Relaxed structures from a DFT study of these cases:
- a C dangling bond (backed by three Si, a C adatom over a second-layer C) with added H near the interface of SiO2 on the polar faces of 4H-SiC (model 2)
- a C dangling bond (backed by three Si, a C adatom over a second-layer C) near the interface of SiO2 on the polar faces of 4H-SiC (model 2)

They can include metastable forms and reference structures, such as a clean host or a free molecule. Learned potentials proposed many of the starting structures, and made any amorphous part.

A periodic cell (C91H8O62Si119), relaxed in r2SCAN:
280
Lattice="11.0972 0 0 -0.4268 11.089 0 -0.5752 0.4311 25.8088" pbc="T T T"
C 1.587 0.624 0.681
C 9.681 1.323 0.663
C 3.689 2.872 0.7
C 8.818 4.264 0.731
C 5.819 5.074 0.703
C 2.791 5.806 0.719
C 7.072 10.178 0.683
C 4.122 10.987 0.691
C 6.686 2.067 0.771
C 0.703 3.566 0.809
C -0.187 6.514 0.771
C 7.956 7.259 0.771
C 4.963 7.999 0.756
C 1.96 8.742 0.776
C 10.099 9.479 0.778
Si 3.266 1.138 1.338
Si 0.284 1.828 1.347
Si 8.395 2.547 1.347
Si 5.402 3.315 1.32
Si 7.548 5.529 1.342
Si 4.509 6.293 1.343
Si 3.681 9.231 1.311
Si 0.708 9.992 1.343
Si 8.808 10.701 1.3
Si 6.254 0.356 1.356
Si 2.405 4.078 1.379
Si 10.507 4.785 1.4
Si 1.525 7.028 1.382
Si 9.652 7.76 1.376
Si 6.662 8.464 1.372
C 6.249 0.352 3.245
C 3.267 1.113 3.234
C 0.272 1.831 3.241
C 8.391 2.567 3.242
C 5.401 3.329 3.224
C 7.529 5.529 3.241
C 4.529 6.277 3.241
C 3.686 9.248 3.223
C 0.698 9.987 3.243
C 8.79 10.707 3.214
C 2.409 4.065 3.262
C 10.512 4.794 3.277
C 1.543 7.02 3.267
C 9.657 7.755 3.265
C 6.671 8.487 3.26
Si 1.556 0.611 3.873
Si 9.66 1.335 3.865
Si 6.678 2.085 3.861
Si 3.695 2.835 3.871
Si 0.699 3.56 3.881
Si 8.804 4.296 3.879
Si 5.817 5.048 3.865
Si 2.828 5.79 3.886
Si -0.162 6.525 3.892
Si 7.952 7.256 3.88
Si 4.958 8.005 3.866
Si 1.978 8.753 3.868
Si 10.084 9.485 3.863
Si 7.098 10.211 3.872
Si 4.113 10.961 3.867
C 1.555 0.612 5.761
C 9.663 1.342 5.755
C 6.673 2.087 5.753
C 3.689 2.827 5.761
C 0.701 3.563 5.766
C 8.805 4.301 5.764
C 5.815 5.044 5.756
C 2.829 5.785 5.77
C -0.157 6.522 5.774
C 7.952 7.256 5.766
C 4.959 8 5.756
C 1.98 8.745 5.76
C 10.088 9.483 5.755
C 7.101 10.218 5.758
C 4.111 10.96 5.758
Si 10.943 0.116 6.394
Si 7.954 0.855 6.389
Si 4.968 1.595 6.395
Si 1.981 2.333 6.399
Si 10.089 3.069 6.39
Si 7.097 3.813 6.391
Si 4.109 4.553 6.397
Si 1.123 5.29 6.403
Si 9.234 6.026 6.401
Si 6.242 6.768 6.39
Si 3.255 7.51 6.398
Si 0.272 8.249 6.393
Si 8.382 8.986 6.388
Si 5.39 9.724 6.388
Si 2.404 10.468 6.396
C 7.954 0.856 8.282
C 4.97 1.594 8.293
C 1.978 2.333 8.296
C 10.092 3.073 8.28
C 7.098 3.816 8.283
C 4.104 4.551 8.292
C 1.123 5.289 8.299
C 9.238 6.027 8.297
C 6.244 6.764 8.286
C 3.257 7.507 8.294
C 0.276 8.246 8.287
C 8.383 8.985 8.277
C 5.391 9.719 8.281
C 2.402 10.468 8.291
C -0.585 11.203 8.291
Si 1.545 0.609 8.923
Si 9.661 1.355 8.912
Si 6.682 2.093 8.915
Si 3.686 2.824 8.922
Si 0.698 3.564 8.923
Si 8.811 4.296 8.91
Si 5.811 5.039 8.91
Si 2.825 5.784 8.927
Si -0.151 6.524 8.926
Si 7.954 7.263 8.901
Si 4.966 7.994 8.912
Si 1.98 8.742 8.918
Si 10.09 9.472 8.911
Si 7.1 10.215 8.899
Si 4.114 10.952 8.911
C 1.54 0.61 10.817
C 9.664 1.362 10.792
C 6.69 2.099 10.8
C 3.684 2.823 10.812
C 0.696 3.568 10.815
C 8.813 4.295 10.797
C 5.803 5.031 10.802
C 2.817 5.785 10.824
C -0.146 6.526 10.827
C 7.949 7.258 10.789
C 4.971 7.981 10.81
C 1.987 8.745 10.809
C 10.091 9.462 10.795
C 7.104 10.215 10.777
C 4.119 10.946 10.794
Si 6.264 0.373 11.415
Si 3.26 1.089 11.427
Si 10.511 4.799 11.446
Si 7.52 5.519 11.383
Si 4.521 6.251 11.445
Si 9.653 7.742 11.429
Si 6.68 8.501 11.418
Si 3.7 9.22 11.428
Si 0.699 9.967 11.443
Si 8.816 10.72 11.403
Si 0.261 1.853 11.463
Si 8.394 2.574 11.465
Si 5.394 3.301 11.453
Si 2.401 4.055 11.457
Si 1.558 7.042 11.478
C 7.501 5.505 13.244
C 8.862 10.741 13.228
C 6.264 0.419 13.259
C 3.268 1.072 13.31
C 10.5 4.816 13.339
C 6.709 8.607 13.302
C 3.737 9.212 13.344
C 0.699 9.961 13.338
C 0.268 1.884 13.385
C 8.409 2.576 13.411
C 5.385 3.305 13.365
C 2.4 4.056 13.356
C 4.505 6.227 13.379
C 1.562 7.08 13.402
C 9.629 7.73 13.37
Si 7.884 7.214 13.805
Si 5.019 7.936 13.839
Si 1.542 0.617 13.924
Si 3.67 2.789 13.947
Si 8.791 4.335 13.948
Si 5.826 5.018 13.946
Si 10.055 9.483 13.873
Si 4.192 10.965 13.86
Si 9.691 1.287 13.996
Si 6.68 2.072 13.969
Si 0.686 3.605 13.996
Si 2.78 5.778 14.017
Si -0.157 6.536 13.967
Si 2.026 8.838 14.042
Si 7.164 10.377 14.102
C 6.534 7.849 14.892
H 1.503 0.62 15.389
O 9.938 9.429 15.499
O 4.271 10.882 15.488
O 9.771 0.954 15.631
O 6.722 1.98 15.6
O 3.593 2.686 15.573
O 0.694 3.872 15.641
O 8.614 4.563 15.579
O 5.997 4.984 15.577
O -0.036 6.415 15.603
H 6.76 8.638 15.614
O 2.517 5.745 15.666
O 2.225 9.234 15.673
Si 1.025 5.359 16.269
Si 7.313 4.83 16.524
Si 3.176 10.285 16.521
Si 9.538 10.638 16.477
Si 3.569 2.06 17.054
O 2.927 0.549 17.151
Si 6.588 2.144 17.2
O 7.505 6.106 17.474
O 8.318 10.197 17.47
O -0.284 10.799 17.47
O 5.06 1.95 17.642
O 7.081 3.632 17.561
O 4.018 9.56 17.682
O 0.854 5.484 17.864
O 2.768 3.116 17.988
O 7.488 1.219 18.131
O 5.786 7.739 18.44
Si 7.915 11.111 18.75
O 0.752 1.826 18.832
Si 0.154 0.373 18.932
Si 6.897 6.654 18.864
Si 4.488 8.587 18.86
O 3.283 7.556 19.092
Si 1.923 2.78 19.328
O 9.72 0.494 19.456
Si 0.548 5.409 19.46
O 8.1 7.45 19.565
O 6.325 5.507 19.89
O 10.111 5.772 19.857
O -0.504 8.359 19.917
O 7.06 10.412 19.918
O 1.084 3.988 19.974
O 0.657 10.655 19.991
O 3.772 5.243 20.304
Si 9.5 7.22 20.298
O 4.769 9.337 20.272
O 5.299 0.804 20.366
O 2.922 2.116 20.403
O 1.408 6.439 20.355
Si 2.989 6.65 20.382
Si 5.694 10.569 20.762
Si 5.226 4.845 20.895
Si 0.189 9.44 20.919
Si 4.346 1.865 21.112
O 5.224 3.236 21.076
O 3.485 7.388 21.727
O 1.399 8.874 21.809
O 9.172 7.447 21.878
O 10.133 9.898 21.969
O 5.385 5.431 22.406
O 6.021 10.628 22.354
O 3.978 1.217 22.559
Si 2.692 8.428 22.657
Si 9.345 8.77 22.808
O 3.541 9.728 23.094
O 8.002 9.399 23.405
Si 6.995 10.644 23.644
Si 3.096 11.189 23.628
O 8.14 1.002 23.78
Si 5.504 4.71 23.843
O 1.48 11.065 23.872
O 4.578 3.377 24.036
O 7.016 4.193 23.965
O 2.42 7.646 24.044
O -0.425 1.146 24.093
O 1.889 2.501 24.135
O 2.701 4.944 24.064
O 10.229 8.306 24.084
O 9.361 3.377 24.212
O 0.441 6.019 24.24
O 8.952 6.018 24.215
Si 1.09 1.163 24.63
Si 9.282 1.805 24.605
Si 3.07 3.474 24.659
Si 8.386 4.584 24.697
Si 1.985 6.233 24.692
Si 10.25 6.834 24.75
O 4.152 0.556 25.056
O 5.223 5.776 25.053
O 6.242 10.376 25.054
H 6.107 2.441 25.487
H 0.126 4.017 25.523
H 7.359 7.717 25.484
H 4.425 8.42 25.47
H 1.351 9.159 25.492
H 9.551 9.865 25.495

A periodic cell (C91H8O62Si119, charge +2), relaxed in HSE06:
280
Lattice="11.0972 0 0 -0.4268 11.089 0 -0.5752 0.4311 25.8088" pbc="T T T"
C 1.586 0.624 0.702
C 9.68 1.321 0.681
C 3.688 2.873 0.724
C 5.82 5.074 0.712
C 2.792 5.806 0.741
C 7.074 10.177 0.683
C 4.12 10.985 0.698
C 6.685 2.067 0.792
C 0.702 3.566 0.828
C 8.818 4.263 0.753
C -0.187 6.513 0.793
C 7.957 7.258 0.794
C 4.963 8 0.779
C 1.96 8.741 0.799
C 10.1 9.477 0.8
Si 3.268 1.137 1.348
Si 5.402 3.318 1.333
Si 3.681 9.233 1.327
Si 8.805 10.7 1.31
Si 6.254 0.353 1.362
Si 0.282 1.827 1.357
Si 8.396 2.546 1.358
Si 2.404 4.079 1.392
Si 10.507 4.784 1.413
Si 7.546 5.528 1.355
Si 4.511 6.292 1.357
Si 1.525 7.027 1.396
Si 9.652 7.759 1.392
Si 6.663 8.466 1.383
Si 0.707 9.993 1.357
C 3.268 1.112 3.248
C 5.401 3.33 3.24
C 3.685 9.25 3.24
C 8.788 10.707 3.229
C 6.249 0.351 3.258
C 0.271 1.831 3.257
C 8.39 2.567 3.257
C 2.408 4.065 3.278
C 10.511 4.794 3.293
C 7.527 5.529 3.258
C 4.529 6.277 3.258
C 1.543 7.02 3.283
C 9.657 7.755 3.283
C 6.67 8.489 3.276
C 0.697 9.988 3.259
Si 1.556 0.613 3.873
Si 9.659 1.335 3.867
Si 6.678 2.085 3.861
Si 3.694 2.836 3.872
Si 0.698 3.56 3.883
Si 8.803 4.295 3.879
Si 5.816 5.049 3.868
Si 2.827 5.789 3.887
Si -0.161 6.524 3.893
Si 7.952 7.257 3.882
Si 4.957 8.007 3.868
Si 1.976 8.754 3.869
Si 10.083 9.486 3.865
Si 7.097 10.213 3.874
Si 4.113 10.962 3.87
C 1.554 0.614 5.77
C 9.661 1.343 5.767
C 6.672 2.088 5.764
C 3.688 2.829 5.77
C 0.7 3.563 5.776
C 8.804 4.301 5.772
C 5.814 5.044 5.765
C 2.828 5.785 5.779
C -0.157 6.522 5.781
C 7.952 7.258 5.778
C 4.958 8.003 5.768
C 1.978 8.746 5.767
C 10.086 9.485 5.766
C 7.099 10.22 5.772
C 4.111 10.961 5.771
Si 10.944 0.118 6.386
Si 7.953 0.857 6.383
Si 4.966 1.599 6.388
Si 1.981 2.335 6.395
Si 10.089 3.072 6.384
Si 7.096 3.815 6.383
Si 4.108 4.554 6.392
Si 1.123 5.29 6.397
Si 9.236 6.025 6.39
Si 6.24 6.766 6.38
Si 3.25 7.509 6.387
Si 0.271 8.249 6.383
Si 8.38 8.989 6.381
Si 5.39 9.726 6.382
Si 2.401 10.469 6.387
C 7.953 0.862 8.298
C 4.966 1.599 8.295
C 1.978 2.335 8.301
C 10.092 3.077 8.284
C 7.097 3.821 8.287
C 4.103 4.553 8.297
C 1.122 5.29 8.302
C 9.242 6.024 8.292
C 6.242 6.763 8.283
C 3.248 7.506 8.289
C 0.274 8.244 8.286
C 8.38 8.989 8.291
C 5.391 9.723 8.295
C 2.396 10.468 8.291
C -0.584 11.206 8.293
Si 1.545 0.614 8.912
Si 9.668 1.363 8.89
Si 6.674 2.105 8.893
Si 3.683 2.829 8.914
Si 0.699 3.567 8.914
Si 8.81 4.298 8.897
Si 5.806 5.04 8.899
Si 2.822 5.784 8.916
Si -0.15 6.522 8.91
Si 7.958 7.251 8.865
Si 4.954 7.986 8.876
Si 1.976 8.742 8.9
Si 10.098 9.473 8.884
Si 7.1 10.224 8.877
Si 4.101 10.959 8.883
C 1.536 0.614 10.818
C 9.672 1.373 10.789
C 6.683 2.116 10.794
C 3.682 2.827 10.816
C 0.696 3.574 10.815
C 8.81 4.295 10.796
C 5.801 5.036 10.806
C 2.814 5.787 10.824
C -0.147 6.527 10.82
C 7.96 7.242 10.759
C 4.951 7.97 10.778
C 1.984 8.745 10.799
C 10.106 9.46 10.785
C 7.101 10.22 10.841
C 4.097 10.952 10.78
Si 6.199 0.422 11.338
Si 6.659 8.43 11.299
Si 8.885 10.736 11.331
Si 3.245 1.101 11.422
Si 10.511 4.801 11.437
Si 7.519 5.515 11.373
Si 4.511 6.247 11.436
Si 9.658 7.736 11.41
Si 3.69 9.217 11.399
Si 0.713 9.969 11.432
Si 0.272 1.867 11.458
Si 8.394 2.584 11.457
Si 5.383 3.315 11.452
Si 2.398 4.06 11.454
Si 1.557 7.04 11.466
C 6.244 0.425 13.244
C 7.494 5.533 13.245
C 6.697 8.576 13.19
Si 7.135 10.316 13.224
C 8.866 10.739 13.223
C 3.269 1.07 13.31
C 10.496 4.819 13.329
C 3.731 9.212 13.309
C 0.69 9.964 13.334
C 0.261 1.881 13.382
C 8.406 2.584 13.404
C 5.391 3.3 13.374
C 2.403 4.058 13.354
C 4.513 6.242 13.386
C 1.561 7.083 13.389
C 9.63 7.735 13.352
Si 7.907 7.226 13.801
Si 4.993 7.953 13.832
Si 1.539 0.618 13.927
Si 8.791 4.354 13.948
Si 5.826 5.024 13.944
Si 10.071 9.459 13.877
Si 4.158 10.943 13.858
Si 9.685 1.317 14.001
Si 6.696 2.089 13.986
Si 3.666 2.792 13.956
Si 0.685 3.615 13.994
Si 2.77 5.781 14.022
Si -0.149 6.53 13.959
Si 2.022 8.83 14.029
C 6.578 8.067 14.791
H 1.493 0.613 15.39
H 6.802 8.859 15.508
O 9.866 9.434 15.484
O 4.326 10.814 15.466
O 9.714 0.914 15.602
O 6.762 1.889 15.595
O 3.598 2.674 15.571
O 0.683 3.882 15.628
O 8.599 4.58 15.566
O 6.006 5.049 15.562
O -0.04 6.421 15.587
O 2.249 9.225 15.641
O 2.501 5.75 15.657
Si 1.012 5.365 16.275
Si 7.307 4.856 16.529
Si 3.212 10.249 16.515
Si 9.556 10.643 16.498
O 2.95 0.517 17.093
Si 3.575 2.035 17.053
Si 6.596 2.131 17.197
O 8.273 10.239 17.408
O 7.046 3.633 17.511
O 7.503 6.109 17.489
O -0.272 10.786 17.465
O 5.073 1.901 17.606
O 4.044 9.517 17.66
O 0.834 5.48 17.858
O 2.776 3.07 17.991
O 7.524 1.255 18.135
O 5.794 7.722 18.469
Si 7.906 11.115 18.747
O 0.774 1.784 18.838
Si 6.903 6.639 18.9
Si 4.495 8.571 18.88
Si 0.168 0.339 18.951
O 3.284 7.554 19.102
Si 1.931 2.752 19.343
O 9.726 0.45 19.432
Si 0.547 5.392 19.465
O 8.115 7.43 19.577
O 1.08 3.964 19.948
O 6.34 5.484 19.909
O 10.114 5.747 19.869
O -0.499 8.324 19.936
O 7.039 10.417 19.89
O 0.655 10.608 19.994
O 3.793 5.251 20.311
O 1.42 6.414 20.346
Si 9.507 7.191 20.325
O 4.766 9.351 20.267
O 5.302 0.813 20.385
O 2.929 2.106 20.418
Si 2.995 6.645 20.394
Si 5.692 10.576 20.773
Si 5.233 4.841 20.923
Si 0.184 9.405 20.942
Si 4.348 1.864 21.144
O 5.219 3.235 21.099
O 3.482 7.392 21.732
O 1.39 8.851 21.835
O 9.171 7.424 21.896
O 10.122 9.871 21.973
O 5.387 5.429 22.429
O 6.039 10.625 22.354
O 3.98 1.215 22.584
Si 2.693 8.422 22.675
Si 9.335 8.751 22.822
O 3.531 9.731 23.1
O 7.991 9.382 23.409
Si 3.09 11.187 23.648
Si 7.003 10.636 23.654
O 8.152 0.988 23.794
Si 5.503 4.712 23.867
O 1.479 11.069 23.895
O 7.014 4.198 23.99
O -0.419 1.155 24.113
O 4.579 3.383 24.067
O 2.7 4.944 24.091
O 2.434 7.641 24.062
O 10.213 8.301 24.104
O 1.898 2.5 24.161
O 9.354 3.373 24.232
O 8.957 6.011 24.241
O 0.445 6.027 24.265
Si 1.092 1.168 24.648
Si 9.283 1.802 24.617
Si 3.071 3.478 24.682
Si 8.386 4.581 24.715
Si 1.987 6.235 24.71
Si 10.25 6.832 24.77
O 4.148 0.531 25.079
O 5.223 5.769 25.084
O 6.261 10.375 25.072
H 6.104 2.449 25.508
H 0.123 4.019 25.543
H 7.362 7.715 25.507
H 4.423 8.42 25.494
H 1.354 9.159 25.514
H 9.554 9.857 25.517

A periodic cell (C91H8O62Si119, charge +1, net moment 1 μB), relaxed in HSE06:
280
Lattice="11.0972 0 0 -0.4268 11.089 0 -0.5752 0.4311 25.8088" pbc="T T T"
C 1.587 0.625 0.699
C 9.681 1.321 0.678
C 3.688 2.875 0.721
C 8.818 4.264 0.75
C 5.819 5.075 0.71
C 2.791 5.808 0.739
C 7.074 10.177 0.68
C 4.121 10.986 0.695
C 6.685 2.068 0.788
C 0.702 3.566 0.825
C -0.187 6.514 0.79
C 7.957 7.258 0.791
C 4.963 8 0.776
C 1.961 8.742 0.796
C 10.101 9.478 0.796
Si 3.268 1.138 1.349
Si 5.402 3.319 1.334
Si 3.682 9.234 1.327
Si 8.806 10.7 1.311
Si 6.254 0.354 1.362
Si 0.282 1.828 1.358
Si 8.396 2.546 1.36
Si 2.403 4.08 1.393
Si 10.506 4.785 1.414
Si 7.546 5.528 1.356
Si 4.511 6.293 1.359
Si 1.524 7.029 1.397
Si 9.652 7.76 1.393
Si 6.663 8.467 1.383
Si 0.708 9.993 1.358
C 3.268 1.113 3.245
C 5.401 3.331 3.237
C 3.685 9.25 3.237
C 8.789 10.707 3.224
C 6.249 0.352 3.254
C 0.272 1.831 3.254
C 8.391 2.567 3.255
C 2.407 4.066 3.276
C 10.511 4.795 3.291
C 7.527 5.529 3.255
C 4.529 6.277 3.255
C 1.543 7.021 3.281
C 9.657 7.755 3.28
C 6.67 8.489 3.272
C 0.698 9.988 3.256
Si 1.557 0.613 3.877
Si 9.66 1.335 3.869
Si 6.677 2.086 3.863
Si 3.694 2.836 3.875
Si 0.698 3.56 3.887
Si 8.803 4.296 3.883
Si 5.816 5.049 3.872
Si 2.827 5.79 3.891
Si -0.162 6.525 3.897
Si 7.951 7.257 3.884
Si 4.957 8.006 3.87
Si 1.977 8.754 3.873
Si 10.084 9.487 3.867
Si 7.097 10.213 3.876
Si 4.113 10.962 3.872
C 1.554 0.614 5.768
C 9.662 1.343 5.761
C 6.672 2.088 5.758
C 3.688 2.828 5.767
C 0.7 3.563 5.774
C 8.804 4.301 5.771
C 5.814 5.044 5.764
C 2.828 5.786 5.777
C -0.158 6.522 5.781
C 7.951 7.257 5.772
C 4.958 8.001 5.763
C 1.979 8.747 5.766
C 10.088 9.485 5.761
C 7.1 10.219 5.765
C 4.11 10.962 5.764
Si 10.943 0.117 6.391
Si 7.953 0.858 6.384
Si 4.967 1.597 6.392
Si 1.981 2.335 6.398
Si 10.088 3.07 6.389
Si 7.096 3.813 6.388
Si 4.108 4.553 6.395
Si 1.122 5.29 6.402
Si 9.234 6.026 6.397
Si 6.241 6.768 6.386
Si 3.253 7.511 6.394
Si 0.271 8.251 6.389
Si 8.382 8.987 6.382
Si 5.389 9.725 6.383
Si 2.403 10.47 6.393
C 7.954 0.861 8.283
C 4.968 1.597 8.293
C 1.978 2.335 8.298
C 10.091 3.074 8.282
C 7.097 3.817 8.284
C 4.103 4.553 8.294
C 1.121 5.29 8.3
C 9.238 6.026 8.294
C 6.242 6.764 8.283
C 3.252 7.507 8.292
C 0.274 8.247 8.287
C 8.383 8.986 8.276
C 5.388 9.721 8.28
C 2.4 10.47 8.291
C -0.585 11.205 8.291
Si 1.545 0.612 8.915
Si 9.663 1.357 8.9
Si 6.678 2.097 8.903
Si 3.684 2.827 8.915
Si 0.697 3.566 8.916
Si 8.81 4.297 8.9
Si 5.808 5.04 8.901
Si 2.823 5.785 8.918
Si -0.152 6.525 8.915
Si 7.955 7.26 8.881
Si 4.961 7.992 8.892
Si 1.978 8.743 8.906
Si 10.091 9.474 8.896
Si 7.099 10.218 8.876
Si 4.11 10.956 8.895
C 1.539 0.613 10.814
C 9.665 1.363 10.79
C 6.687 2.102 10.796
C 3.683 2.825 10.81
C 0.695 3.572 10.812
C 8.811 4.296 10.791
C 5.801 5.032 10.797
C 2.814 5.787 10.819
C -0.148 6.529 10.82
C 7.952 7.255 10.773
C 4.964 7.978 10.793
C 1.984 8.747 10.8
C 10.093 9.466 10.79
C 7.101 10.216 10.766
C 4.114 10.951 10.786
Si 6.253 0.379 11.374
Si 3.256 1.094 11.417
Si 5.39 3.306 11.444
Si 2.399 4.058 11.448
Si 10.51 4.802 11.434
Si 7.518 5.52 11.367
Si 4.516 6.251 11.43
Si 9.654 7.743 11.415
Si 6.673 8.488 11.352
Si 3.695 9.221 11.405
Si 0.702 9.97 11.43
Si 8.821 10.722 11.366
Si 0.264 1.859 11.453
Si 8.393 2.579 11.455
Si 1.557 7.043 11.464
C 6.258 0.422 13.245
C 7.495 5.523 13.232
C 6.706 8.609 13.245
C 8.857 10.742 13.221
C 3.27 1.073 13.303
C 2.402 4.059 13.348
C 10.497 4.821 13.327
C 3.733 9.214 13.317
C 0.694 9.965 13.329
C 0.266 1.885 13.376
C 8.408 2.584 13.401
C 5.387 3.305 13.363
C 4.508 6.237 13.368
C 1.561 7.084 13.387
C 9.629 7.736 13.357
Si 7.894 7.223 13.786
Si 5.005 7.946 13.816
Si 7.147 10.345 13.806
Si 4.174 10.956 13.847
Si 1.542 0.619 13.915
Si 3.667 2.792 13.944
Si 8.789 4.35 13.938
Si 5.825 5.025 13.931
Si 10.064 9.476 13.868
Si 9.692 1.307 13.987
Si 6.687 2.086 13.966
Si 0.685 3.614 13.984
Si 2.774 5.782 14.008
Si -0.153 6.535 13.954
Si 2.025 8.835 14.023
C 6.549 7.941 14.835
H 1.5 0.617 15.38
O 9.893 9.438 15.485
O 4.311 10.833 15.465
O 9.735 0.932 15.605
O 6.753 1.921 15.586
O 3.596 2.675 15.564
O 0.688 3.882 15.622
O 8.6 4.582 15.561
O 5.998 5.025 15.555
O 2.508 5.75 15.649
O -0.037 6.421 15.585
H 6.769 8.711 15.577
O 2.241 9.226 15.644
Si 1.018 5.365 16.26
Si 7.303 4.851 16.513
Si 3.203 10.256 16.503
Si 9.556 10.649 16.483
Si 3.576 2.036 17.041
O 2.947 0.521 17.104
Si 6.595 2.14 17.184
O 8.289 10.237 17.419
O 7.052 3.638 17.517
O 7.493 6.107 17.478
O -0.277 10.798 17.467
O 5.072 1.913 17.606
O 4.039 9.527 17.657
O 0.844 5.481 17.849
O 2.778 3.072 17.987
O 7.515 1.255 18.126
O 5.796 7.731 18.465
Si 7.909 11.124 18.738
O 0.768 1.796 18.849
Si 0.16 0.351 18.946
Si 6.902 6.64 18.884
Si 4.497 8.582 18.867
O 3.29 7.559 19.097
Si 1.935 2.758 19.335
O 9.721 0.469 19.438
Si 0.556 5.398 19.451
O 8.116 7.425 19.569
O 1.094 3.976 19.948
O 6.337 5.493 19.906
O 10.122 5.75 19.86
O -0.5 8.329 19.931
O 7.045 10.426 19.889
O 0.647 10.618 19.994
O 3.791 5.257 20.313
O 1.421 6.425 20.337
Si 9.508 7.191 20.313
O 4.768 9.359 20.26
O 5.306 0.82 20.386
O 2.931 2.113 20.417
Si 2.996 6.653 20.387
Si 5.696 10.581 20.766
Si 5.233 4.848 20.919
Si 0.179 9.412 20.936
Si 4.349 1.87 21.14
O 5.22 3.242 21.1
O 3.479 7.4 21.727
O 1.386 8.859 21.831
O 9.171 7.421 21.887
O 10.116 9.87 21.971
O 5.387 5.435 22.427
O 6.038 10.626 22.35
O 3.981 1.219 22.58
Si 2.688 8.427 22.67
Si 9.331 8.746 22.815
O 3.527 9.735 23.096
O 7.987 9.376 23.402
Si 7.003 10.634 23.649
Si 3.09 11.191 23.644
O 8.157 0.984 23.789
Si 5.503 4.715 23.864
O 1.479 11.074 23.889
O 7.013 4.201 23.986
O -0.418 1.159 24.11
O 4.577 3.387 24.061
O 2.7 4.948 24.089
O 2.43 7.643 24.056
O 10.21 8.298 24.097
O 1.898 2.504 24.159
O 9.351 3.371 24.228
O 8.958 6.008 24.236
O 0.445 6.028 24.262
Si 1.093 1.171 24.648
Si 9.283 1.801 24.617
Si 3.071 3.482 24.682
Si 8.385 4.58 24.715
Si 1.986 6.238 24.71
Si 10.249 6.831 24.769
O 4.148 0.532 25.076
O 5.223 5.771 25.081
O 6.262 10.376 25.067
H 6.105 2.451 25.505
H 0.123 4.02 25.54
H 7.363 7.715 25.504
H 4.422 8.42 25.491
H 1.352 9.16 25.511
H 9.555 9.857 25.514
